Relaxed structures from a DFT study of one W atom on free-standing monolayer h-BN with a 21.8° tilt boundary of pentagons and heptagons, with N-N bonds

They can include metastable forms and reference structures, such as a clean host or a free molecule. Learned potentials proposed many of the starting structures, and made any amorphous part.

A slab (B48N48W), relaxed in r2SCAN+rVV10:
97
Lattice="13.253 0 0 0 19.338 0 0 0 14" pbc="T T F"
N 2.401 8.53 5.071
B 0.996 8.877 5.119
N 8.965 10.872 5.136
N 8.992 8.513 5.16
B 7.596 8.862 5.246
B 3.217 9.713 5.199
B 9.81 9.697 5.19
B 0.981 10.533 5.167
B 7.569 10.527 5.237
N 2.381 10.893 5.171
N 11.255 9.695 5.394
N 13.245 7.93 5.475
B 11.825 8.299 5.537
N 4.647 9.701 5.483
B 11.8 11.096 5.541
N 13.218 11.462 5.531
B 2.891 7.304 5.556
B 9.491 7.274 5.604
N 6.619 7.894 5.588
B 5.212 8.294 5.603
N 6.576 11.491 5.592
B 9.441 12.12 5.57
B 5.176 11.107 5.672
B 2.842 12.098 5.739
N 10.873 12.231 5.737
N 4.313 7.149 5.76
N 10.92 7.153 5.765
N 8.534 6.237 5.909
N 1.916 6.307 5.894
B 7.114 6.537 5.871
B 0.49 6.611 5.854
N 4.261 12.231 5.95
B 7.04 12.846 5.902
N 8.457 13.141 5.877
B 0.442 12.771 5.973
B 4.795 5.817 6.099
B 11.389 5.839 6.149
N 1.86 13.083 6.109
N 6.197 5.473 6.163
N 12.808 5.593 6.245
B 11.326 13.531 6.171
B 9.015 4.936 6.31
B 4.71 13.562 6.332
N 12.741 13.767 6.344
N 6.113 13.885 6.301
B 8.921 14.428 6.311
N 3.848 4.777 6.403
N 10.445 4.759 6.439
B 2.418 5.052 6.373
B 6.677 4.125 6.483
N 10.349 14.58 6.452
N 8.093 3.841 6.57
B 6.568 15.226 6.633
N 7.986 15.504 6.62
N 5.745 3.053 6.748
B 0.041 4.333 6.718
B 2.323 14.328 6.684
N 3.756 14.587 6.741
B 4.343 3.46 6.757
N 1.463 4.078 6.814
B 8.571 2.509 6.949
B 10.92 3.483 6.911
B 6.226 1.657 7.005
B 13.198 14.97 6.977
N 5.634 16.28 7.007
N 7.663 1.343 7.089
N 3.359 2.5 7.138
N 12.352 3.313 7.086
B 10.796 15.774 7.095
B 4.205 15.918 7.122
B 8.477 16.803 7.052
N 5.148 0.715 7.195
N 10.001 2.382 7.182
B 1.963 2.808 7.219
N 1.353 15.278 7.179
B 6.148 17.665 7.165
N 7.589 17.988 7.178
B 3.791 1.162 7.269
N 5.087 18.62 7.326
N 12.192 15.877 7.415
N 9.876 16.859 7.386
B 8.26 19.322 7.353
N 2.87 0.086 7.473
B 3.685 18.237 7.511
N 1.032 1.782 7.623
B 12.843 2.071 7.574
N 3.209 16.891 7.58
B 1.519 0.415 7.722
B 10.519 1.129 7.691
B 1.767 16.551 7.782
N 9.67 19.299 7.78
N 11.936 1.063 8.014
B 10.405 18.044 8.011
B 12.607 16.925 8.258
N 0.731 17.303 8.504
N 11.652 17.896 8.716
W 13.157 19.176 8.929

A slab (B48N48W), relaxed in r2SCAN+rVV10:
97
Lattice="13.253 0 0 0 19.338 0 0 0 14" pbc="T T F"
W 12.334 0.015 4.828
N 11.795 1.315 6.176
N 11.795 18.054 6.176
N 9.641 0.015 6.663
B 10.449 1.231 6.707
B 10.449 18.138 6.707
N 2.908 0.015 6.915
B 1.476 0.015 7.03
B 12.775 1.911 7.032
B 12.774 17.458 7.032
B 8.252 0.015 7.141
N 5.163 0.73 7.134
B 3.782 1.121 7.07
B 3.782 18.248 7.071
N 5.163 18.639 7.134
N 0.912 1.418 7.158
N 0.912 17.951 7.158
N 3.293 2.41 7.319
N 3.293 16.959 7.319
N 7.63 1.349 7.388
B 6.204 1.672 7.398
N 9.947 2.366 7.415
B 1.859 2.544 7.433
B 1.859 16.825 7.434
N 9.947 17.003 7.416
B 6.204 17.697 7.399
N 7.63 18.02 7.389
B 8.527 2.498 7.595
N 5.7 3.045 7.642
N 5.7 16.324 7.644
B 8.527 16.872 7.596
N 12.314 3.114 7.706
B 4.281 3.399 7.658
B 4.281 15.97 7.659
N 12.314 16.255 7.706
B 10.896 3.399 7.764
N 1.408 3.863 7.836
N 1.408 15.506 7.836
B 10.896 15.97 7.765
N 8.045 3.819 7.953
B 0.001 4.149 8
B 6.631 4.108 7.953
N 3.803 4.712 8.016
N 3.803 14.657 8.017
B 0.001 15.22 8
B 6.631 15.261 7.955
N 8.045 15.55 7.955
B 2.366 4.918 8.105
B 2.366 14.45 8.106
N 10.419 4.691 8.178
B 8.985 4.893 8.221
N 6.16 5.455 8.241
N 6.16 13.915 8.243
B 8.985 14.476 8.223
N 10.419 14.678 8.179
B 4.755 5.774 8.276
B 4.755 13.595 8.277
N 12.784 5.467 8.357
B 11.374 5.762 8.416
B 11.374 13.607 8.417
N 12.784 13.902 8.358
N 1.889 6.223 8.495
N 8.507 6.211 8.544
B 7.088 6.515 8.539
B 7.088 12.854 8.54
N 1.889 13.146 8.495
N 8.507 13.158 8.545
B 0.468 6.528 8.586
N 4.291 7.12 8.565
N 4.291 12.249 8.565
B 0.468 12.841 8.586
N 10.912 7.112 8.683
B 2.865 7.254 8.743
B 5.198 8.269 8.74
B 5.198 11.1 8.741
B 2.865 12.115 8.743
N 10.912 12.257 8.684
B 9.48 7.246 8.807
N 6.604 7.879 8.788
B 11.822 8.266 8.836
B 11.822 11.103 8.836
N 6.604 11.49 8.789
B 9.48 12.123 8.808
N 13.235 7.885 8.858
N 4.654 9.684 8.86
N 11.274 9.684 8.945
N 13.235 11.484 8.858
B 0.986 8.854 9.13
B 7.595 8.853 9.089
B 3.215 9.684 9.091
B 9.826 9.684 9.131
B 0.986 10.514 9.13
B 7.595 10.516 9.089
N 2.385 8.508 9.159
N 8.991 8.51 9.172
N 2.385 10.861 9.159
N 8.991 10.859 9.172
